Relaxed structures: Cs2PtF4Cl2

Films of Cs2PtF4Cl2 with (100) faces were cut to different thicknesses. Each has the bulk's composition, and bare surfaces. Indices refer to the conventional cell of the ordered crystal (I4/mmm). The in-plane lattice was held at the bulk's, and all atoms relaxed.

Cs2PtF4Cl2 (I4/mmm), relaxed in PBEsol (VASP):
{"group": "I4/mmm", "cell": {"a": 6.96, "c": 8.371}, "sites": [["Cl", "4e", 0, 0, 0.2748], ["Cs", "4d", 0, 0.5, 0.25], ["F", "8h", 0.1995, 0.1995, 0], ["Pt", "2a", 0, 0, 0]]}

The (100) surface of Cs2PtF4Cl2 (I4/mmm), 3.5 Å film, relaxed in HSE06 (VASP):
9
Lattice="7.1112 0 0 0 8.689 0 0 0 15.7636" pbc="T T F"
F 2.076 4.345 6.599
F 5.035 4.345 6.599
Cl 3.556 2.034 7.882
Cs 0 2.442 7.882
Pt 3.556 4.345 7.882
Cs 0 6.247 7.882
Cl 3.556 6.655 7.882
F 2.076 4.345 9.165
F 5.035 4.345 9.165

The (100) surface of Cs2PtF4Cl2 (I4/mmm), 3.5 Å film, relaxed in PBEsol (VASP):
9
Lattice="6.9594 0 0 0 8.3709 0 0 0 15.7636" pbc="T T F"
F 1.991 4.185 6.595
F 4.968 4.185 6.595
Cl 3.48 1.878 7.882
Cs 0 2.313 7.882
Pt 3.48 4.185 7.882
Cs 0 6.058 7.882
Cl 3.48 6.493 7.882
F 1.991 4.185 9.168
F 4.968 4.185 9.168

The (100) surface of Cs2PtF4Cl2 (I4/mmm), 3.5 Å film, relaxed in r2SCAN (VASP):
9
Lattice="7.0472 0 0 0 8.2571 0 0 0 15.7636" pbc="T T F"
F 2.032 4.129 6.592
F 5.015 4.129 6.592
Cl 3.524 1.807 7.882
Cs 0 2.242 7.882
Pt 3.524 4.129 7.882
Cs 0 6.015 7.882
Cl 3.524 6.45 7.882
F 2.032 4.129 9.172
F 5.015 4.129 9.172

The (100) surface of Cs2PtF4Cl2 (I4/mmm), 7.0 Å film, relaxed in HSE06 (VASP):
18
Lattice="7.1112 0 0 0 8.689 0 0 0 19.2426" pbc="T T F"
F 2.095 4.345 6.6
F 5.017 4.345 6.6
Cl 3.556 2.04 7.853
Cs 0 2.322 7.91
Pt 3.556 4.345 7.886
Cs 0 6.367 7.91
Cl 3.556 6.649 7.853
F 2.154 4.345 9.261
F 4.957 4.345 9.261
F 1.402 0 9.981
F 5.709 0 9.981
Cs 3.556 2.022 11.332
Cs 3.556 6.667 11.332
Pt 0 0 11.357
Cl 0 2.305 11.39
Cl 0 6.384 11.39
F 1.461 0 12.643
F 5.65 0 12.643

The (100) surface of Cs2PtF4Cl2 (I4/mmm), 7.0 Å film, relaxed in PBEsol (VASP):
18
Lattice="6.9594 0 0 0 8.3709 0 0 0 19.2426" pbc="T T F"
F 2.009 4.185 6.62
F 4.95 4.185 6.62
Cl 3.48 1.883 7.87
Pt 3.48 4.185 7.908
Cl 3.48 6.488 7.87
Cs 0 2.211 7.957
Cs 0 6.16 7.957
F 2.069 4.185 9.29
F 4.891 4.185 9.29
F 1.411 0 9.953
F 5.548 0 9.953
Pt 0 0 11.335
Cs 3.48 1.974 11.285
Cs 3.48 6.396 11.285
Cl 0 2.303 11.372
Cl 0 6.068 11.372
F 1.471 0 12.623
F 5.489 0 12.623

The (100) surface of Cs2PtF4Cl2 (I4/mmm), 7.0 Å film, relaxed in r2SCAN (VASP):
18
Lattice="7.0472 0 0 0 8.2571 0 0 0 19.2426" pbc="T T F"
F 2.051 4.129 6.59
F 4.996 4.129 6.59
Cl 3.524 1.811 7.845
Cl 3.524 6.446 7.845
Cs 0 2.154 7.931
Pt 3.524 4.129 7.881
Cs 0 6.104 7.931
F 2.112 4.129 9.27
F 4.935 4.129 9.27
F 1.412 0 9.973
F 5.635 0 9.973
Cs 3.524 1.975 11.311
Cs 3.524 6.282 11.311
Pt 0 0 11.362
Cl 0 2.318 11.398
Cl 0 5.94 11.398
F 1.473 0 12.653
F 5.575 0 12.653

The (100) surface of Cs2PtF4Cl2 (I4/mmm), 10.4 Å film, relaxed in HSE06 (VASP):
27
Lattice="7.1112 0 0 0 8.689 0 0 0 22.7216" pbc="T T F"
F 2.093 4.345 6.549
F 5.018 4.345 6.549
Cl 3.556 2.039 7.811
Pt 3.556 4.345 7.833
Cl 3.556 6.65 7.811
Cs 0 2.322 7.851
Cs 0 6.367 7.851
F 2.144 4.345 9.2
F 4.967 4.345 9.2
F 1.368 0 9.968
F 5.743 0 9.968
Pt 0 0 11.361
Cs 3.556 2.178 11.361
Cl 0 2.301 11.361
Cl 0 6.388 11.361
Cs 3.556 6.511 11.361
F 1.368 0 12.754
F 5.743 0 12.754
F 2.144 4.345 13.522
F 4.967 4.345 13.522
Cl 3.556 2.039 14.911
Cs 0 2.322 14.871
Pt 3.556 4.345 14.888
Cs 0 6.367 14.871
Cl 3.556 6.65 14.911
F 2.093 4.345 16.172
F 5.018 4.345 16.172

The (100) surface of Cs2PtF4Cl2 (I4/mmm), 10.4 Å film, relaxed in PBEsol (VASP):
27
Lattice="6.9594 0 0 0 8.3709 0 0 0 22.7216" pbc="T T F"
F 2.008 4.185 6.617
F 4.951 4.185 6.617
Cl 3.48 1.882 7.879
Cs 0 2.213 7.928
Pt 3.48 4.185 7.905
Cs 0 6.158 7.928
Cl 3.48 6.489 7.879
F 2.059 4.185 9.276
F 4.9 4.185 9.276
F 1.375 0 9.96
F 5.585 0 9.96
Pt 0 0 11.361
Cs 3.48 2.091 11.361
Cl 0 2.3 11.361
Cl 0 6.071 11.361
Cs 3.48 6.28 11.361
F 1.375 0 12.762
F 5.585 0 12.762
F 2.059 4.185 13.446
F 4.9 4.185 13.446
Cl 3.48 1.882 14.843
Cs 0 2.213 14.794
Pt 3.48 4.185 14.817
Cs 0 6.158 14.794
Cl 3.48 6.489 14.843
F 2.008 4.185 16.105
F 4.951 4.185 16.105

The (100) surface of Cs2PtF4Cl2 (I4/mmm), 10.4 Å film, relaxed in r2SCAN (VASP):
27
Lattice="7.0472 0 0 0 8.2571 0 0 0 22.7216" pbc="T T F"
F 2.05 4.129 6.566
F 4.997 4.129 6.566
Cl 3.524 1.811 7.832
Cl 3.524 6.446 7.832
Cs 0 2.155 7.878
Pt 3.524 4.129 7.858
Cs 0 6.102 7.878
F 2.102 4.129 9.235
F 4.946 4.129 9.235
F 1.378 0 9.956
F 5.669 0 9.956
Pt 0 0 11.361
Cs 3.524 2.071 11.361
Cl 0 2.315 11.361
Cl 0 5.942 11.361
Cs 3.524 6.186 11.361
F 1.378 0 12.765
F 5.669 0 12.765
F 2.102 4.129 13.486
F 4.946 4.129 13.486
Cs 0 2.155 14.843
Cs 0 6.102 14.843
Cl 3.524 1.811 14.89
Pt 3.524 4.129 14.864
Cl 3.524 6.446 14.89
F 2.05 4.129 16.156
F 4.997 4.129 16.156

The (100) surface of Cs2PtF4Cl2 (I4/mmm), 13.9 Å film, relaxed in HSE06 (VASP):
36
Lattice="7.1112 0 0 0 8.689 0 0 0 26.2006" pbc="T T F"
F 2.093 4.345 6.516
F 5.018 4.345 6.516
Cl 3.556 2.039 7.774
Cs 0 2.323 7.814
Pt 3.556 4.345 7.8
Cs 0 6.366 7.814
Cl 3.556 6.65 7.774
F 2.147 4.345 9.168
F 4.965 4.345 9.168
F 1.372 0 9.919
F 5.739 0 9.919
Pt 0 0 11.307
Cs 3.556 2.171 11.311
Cl 0 2.302 11.316
Cl 0 6.387 11.316
Cs 3.556 6.518 11.311
F 1.38 0 12.689
F 5.731 0 12.689
F 2.176 4.345 13.512
F 4.935 4.345 13.512
Cl 3.556 2.043 14.884
Cs 0 2.174 14.89
Pt 3.556 4.345 14.893
Cs 0 6.515 14.89
Cl 3.556 6.646 14.884
F 2.183 4.345 16.282
F 4.928 4.345 16.282
F 1.409 0 17.032
F 5.702 0 17.032
Pt 0 0 18.401
Cs 3.556 2.022 18.387
Cl 0 2.305 18.426
Cl 0 6.384 18.426
Cs 3.556 6.667 18.387
F 1.463 0 19.685
F 5.648 0 19.685

The (100) surface of Cs2PtF4Cl2 (I4/mmm), 13.9 Å film, relaxed in PBEsol (VASP):
36
Lattice="6.9594 0 0 0 8.3709 0 0 0 26.2006" pbc="T T F"
F 2.008 4.185 6.601
F 4.952 4.185 6.601
Cl 3.48 1.882 7.861
Cs 0 2.212 7.925
Pt 3.48 4.185 7.889
Cs 0 6.159 7.925
Cl 3.48 6.489 7.861
F 2.06 4.185 9.261
F 4.9 4.185 9.261
F 1.378 0 9.955
F 5.581 0 9.955
Cs 3.48 2.088 11.335
Cs 3.48 6.283 11.335
Pt 0 0 11.354
Cl 0 2.3 11.362
Cl 0 6.071 11.362
F 1.386 0 12.744
F 5.574 0 12.744
F 2.094 4.185 13.457
F 4.865 4.185 13.457
Cl 3.48 1.885 14.838
Pt 3.48 4.185 14.847
Cl 3.48 6.486 14.838
Cs 0 2.098 14.866
Cs 0 6.273 14.866
F 2.101 4.185 16.245
F 4.858 4.185 16.245
F 1.42 0 16.94
F 5.539 0 16.94
Pt 0 0 18.312
Cs 3.48 1.973 18.276
Cl 0 2.303 18.34
Cl 0 6.068 18.34
Cs 3.48 6.397 18.276
F 1.472 0 19.599
F 5.487 0 19.599

The (100) surface of Cs2PtF4Cl2 (I4/mmm), 13.9 Å film, relaxed in r2SCAN (VASP):
36
Lattice="7.0472 0 0 0 8.2571 0 0 0 26.2006" pbc="T T F"
F 2.05 4.129 6.529
F 4.997 4.129 6.529
Cl 3.524 1.811 7.794
Pt 3.524 4.129 7.82
Cl 3.524 6.446 7.794
Cs 0 2.155 7.856
Cs 0 6.102 7.856
F 2.102 4.129 9.199
F 4.945 4.129 9.199
F 1.381 0 9.934
F 5.666 0 9.934
Pt 0 0 11.337
Cs 3.524 2.068 11.314
Cl 0 2.315 11.344
Cl 0 5.942 11.344
Cs 3.524 6.19 11.314
F 1.388 0 12.73
F 5.659 0 12.73
F 2.135 4.129 13.47
F 4.912 4.129 13.47
Cl 3.524 1.813 14.857
Cs 0 2.061 14.887
Pt 3.524 4.129 14.864
Cs 0 6.196 14.887
Cl 3.524 6.444 14.857
F 2.142 4.129 16.266
F 4.905 4.129 16.266
F 1.421 0 17.002
F 5.626 0 17.002
Cs 3.524 1.973 18.344
Cs 3.524 6.284 18.344
Pt 0 0 18.381
Cl 0 2.318 18.407
Cl 0 5.939 18.407
F 1.474 0 19.672
F 5.573 0 19.672
